Relaxed surfaces of MgHgZn2S4 (I-42m)

Miller indices refer to the conventional cell with roughly a = 5.6 Å, c = 11.4 Å. A slab's termination, or an adsorbate's site, needn't be the most stable one. Unless it was free, the lattice is the bulk crystal's, which may come from another functional.

A (102) slab (6 Hg, 6 Mg, 24 S and 12 Zn atoms), relaxed in r2SCAN+rVV10:
48
Lattice="5.5192 0 0 0 15.7986 0 0 0 24.4365" pbc="T T F"
S 4.362 9.928 6.974
S 4.153 1.914 7.139
S 4.005 6.21 7.191
S 4.058 13.992 7.238
Mg 5.29 12.014 7.647
Hg 5.126 4.086 7.686
Zn 5.214 0.044 7.809
Zn 5.246 7.999 7.758
Hg 2.911 10.045 9.006
Mg 2.8 2.107 9.146
S 1.487 0.067 9.206
Zn 2.819 6.071 9.182
Zn 2.838 13.948 9.198
S 1.429 7.962 9.262
S 1.502 4.151 9.382
S 1.426 12.088 9.364
S 4.283 6.066 11.058
S 4.177 13.878 11.143
S 4.121 2.297 11.227
Zn 0.082 4.124 11.261
Mg 0.077 8.113 11.294
S 4.228 10.111 11.278
Zn 0.073 12.005 11.302
Hg 0.042 0.208 11.35
Hg 2.801 6.137 13.086
Zn 2.833 10.138 13.134
Mg 2.836 14.031 13.143
Zn 2.842 2.221 13.176
S 1.362 4.049 13.209
S 1.468 12.033 13.158
S 1.418 8.266 13.293
S 1.523 0.279 13.379
S 4.262 2.194 15.054
S 4.185 10.056 15.073
S 4.246 6.278 15.231
Zn 0.078 8.196 15.238
S 4.189 14.182 15.174
Zn 0.06 0.274 15.254
Mg 0.041 4.238 15.291
Hg 0.151 12.099 15.431
Zn 2.455 6.302 16.628
Zn 2.486 14.145 16.678
Hg 2.367 2.259 16.75
Mg 2.531 10.13 16.79
S 1.245 0.136 17.246
S 1.298 8.152 17.199
S 1.393 4.431 17.298
S 1.603 12.216 17.462

A (110) slab (3 Hg, 3 Mg, 12 S and 6 Zn atoms), relaxed in r2SCAN+rVV10 with the first 8 atoms held:
24
Lattice="6.8679 0 0 -2.4327 6.4227 0 0 0 24.1498" pbc="T T F"
Hg 0 0 11.063
S -0.113 2.538 11.063
Mg 2.218 3.211 11.063
S 2.022 5.629 11.063
S 3.481 2.339 12.941
Zn 3.434 0 13.014
Zn -1.216 3.211 13.014
S -1.169 5.55 13.087
S -0.285 2.486 7.052
S 2.01 5.808 7.052
Mg 6.609 0.179 7.522
Hg 1.915 3.42 7.603
S -1.161 5.544 9.022
Zn -1.193 3.188 9.052
Zn 1.031 6.409 9.052
S 3.492 2.331 9.188
S -0.132 2.398 14.922
S 2.145 5.697 14.922
Hg 2.313 3.145 15.127
Mg -2.395 6.397 15.058
Zn 3.167 0.178 16.469
Zn 5.391 3.398 16.469
S -1.211 5.579 17.016
S 3.516 2.315 17.176

A (103) slab (8 Hg, 8 Mg, 32 S and 16 Zn atoms), relaxed in r2SCAN+rVV10 with the first 22 atoms held:
64
Lattice="10.3967 0 0 2.9299 10.6424 0 0 0 26.7667" pbc="T T F"
S 1.477 1.078 11.367
S 2.942 6.399 11.367
Hg 4.537 4.475 11.828
Hg 6.002 9.797 11.828
S 6.891 5.312 12.288
S 8.356 10.633 12.288
Zn 8.27 3.448 12.605
Zn 9.735 8.769 12.605
S 10.464 4.221 12.864
S 11.929 9.542 12.864
Mg 1.607 2.42 13.383
Mg 3.072 7.741 13.383
S 3.851 3.179 13.903
S 5.316 8.501 13.903
Zn 5.34 1.392 14.161
Zn 6.805 6.713 14.161
S 7.479 2.288 14.478
S 8.944 7.609 14.478
Hg 9.074 0.364 14.939
Hg 10.539 5.685 14.939
S 1.032 1.201 15.4
S 2.496 6.522 15.4
S 2.272 0.713 7.51
S 3.857 6.637 7.488
Mg 4.399 9.106 8.015
S 6.24 0.209 8.112
S 7.289 5.269 8.16
Zn 7.018 10.382 8.322
Zn 5.061 4.943 8.403
Hg 8.977 3.762 9.041
S 11.387 4.165 9.007
S 12.636 9.459 9.131
Hg 10.003 8.932 9.226
Zn 2.118 2.165 9.338
Zn 2.83 7.268 9.337
S 6.245 8.581 9.619
S 4.378 3.108 9.663
Mg 7.437 6.551 10.205
Mg 6.041 1.391 10.279
S 8.31 2 10.795
S 9.736 7.176 10.838
Zn 9.769 0.158 11.027
Zn 11.288 5.309 10.988
Zn 3.68 4.532 15.775
Zn 5.282 9.959 15.756
S 5.973 5.37 15.901
S 4.575 0.11 15.974
Mg 7.67 3.714 16.501
Mg 9.103 9.014 16.556
S 9.938 4.494 17.126
S 11.252 9.955 17.107
Zn 0.991 2.502 17.423
Zn 3.106 7.17 17.435
Hg 4.797 1.988 17.604
Hg 6.783 6.859 17.609
S 4.774 8.72 17.653
S 2.978 3.643 17.755
Zn 8.437 1.26 18.383
Zn 10.401 6.406 18.395
S 6.88 2.795 18.606
S 8.641 7.847 18.672
Mg 2.733 9.574 18.74
S 10.511 1.29 19.214
S 12.316 7.186 19.304

A (001) slab (3 Hg, 3 Mg, 12 S and 6 Zn atoms), relaxed in r2SCAN+rVV10:
24
Lattice="5.5192 0 0 0 5.5192 0 0 0 31.2741" pbc="T T F"
Zn 0 2.76 8.233
S 4.075 1.207 8.394
S 1.444 4.312 8.394
Mg 0 0 9.964
Hg 2.76 2.76 9.984
S 1.319 1.329 11.52
S 4.2 4.19 11.52
Zn 2.76 0 12.803
Zn 0 2.76 12.818
S 4.085 1.43 14.102
S 1.434 4.09 14.102
Hg 0 0 15.637
Mg 2.76 2.76 15.637
S 1.434 1.43 17.173
S 4.085 4.09 17.173
Zn 2.76 0 18.471
Zn 0 2.76 18.456
S 4.2 1.329 19.754
S 1.319 4.19 19.754
Mg 0 0 21.31
Hg 2.76 2.76 21.29
S 1.444 1.207 22.88
S 4.075 4.312 22.88
Zn 0 2.76 23.041
